Relaxed crystal structures

KHCO3 (P-1), relaxed in r2SCAN+rVV10:
{"group": "P-1", "cell": {"a": 3.629, "b": 5.573, "c": 7.85, "alpha": 72.4, "beta": 74.83, "gamma": 89.21}, "sites": [["K", "2i", 0.0366, 0.177, 0.1684], ["H", "2i", 0.4855, 0.7073, 0.4695], ["C", "2i", 0.3741, 0.6243, 0.2638], ["O", "2i", 0.2794, 0.7064, 0.1154], ["O", "2i", 0.4245, 0.7958, 0.3475], ["O", "2i", 0.4261, 0.3958, 0.3398]]}

KC9 (R-3m), relaxed in r2SCAN+rVV10:
{"group": "R-3m", "cell": {"a": 7.428, "c": 15.628}, "sites": [["K", "6c", 0, 0, 0.3327], ["C", "18h", 0.1114, 0.8886, 0.5001], ["C", "18h", 0.4444, 0.5556, 0.5016], ["C", "18h", 0.7776, 0.2224, 0.4984]]}

KC9 (C2/m), relaxed in r2SCAN+rVV10:
{"group": "C2/m", "cell": {"a": 22.249, "b": 4.289, "c": 7.194, "beta": 132.55}, "sites": [["K", "4i", 0.3471, 0, -0.0026], ["C", "4h", 0, 0.3332, 0.5], ["C", "8j", 0.0564, 0.1666, 0.5033], ["C", "8j", 0.113, 0.3333, 0.5087], ["C", "8j", 0.1682, 0.1664, 0.5077], ["C", "8j", 0.2238, 0.3336, 0.5075]]}

KC9 (R-3m), relaxed in r2SCAN:
{"group": "R-3m", "cell": {"a": 7.432, "c": 15.84}, "sites": [["K", "6c", 0, 0, 0.3331], ["C", "18h", 0.1114, 0.8886, 0.5], ["C", "18h", 0.4444, 0.5556, 0.501], ["C", "18h", 0.7776, 0.2224, 0.499]]}

KC9 (C2/m), relaxed in r2SCAN+rVV10:
{"group": "C2/m", "cell": {"a": 22.262, "b": 4.29, "c": 5.806, "beta": 115.9}, "sites": [["K", "4i", 0.1163, 0, -0.0018], ["C", "4h", 0, 0.1668, 0.5], ["C", "8j", 0.0549, 0.3338, 0.4941], ["C", "8j", 0.1107, 0.1668, 0.4952], ["C", "8j", 0.1669, 0.3336, 0.501], ["C", "8j", 0.2228, 0.1667, 0.5044]]}

K2PtC2 (P-3m1), relaxed in r2SCAN+rVV10:
{"group": "P-3m1", "cell": {"a": 5.078, "c": 5.196}, "sites": [["Pt", "1a", 0, 0, 0], ["C", "2c", 0, 0, 0.3782], ["K", "2d", "1/3", "2/3", 0.2804]]}
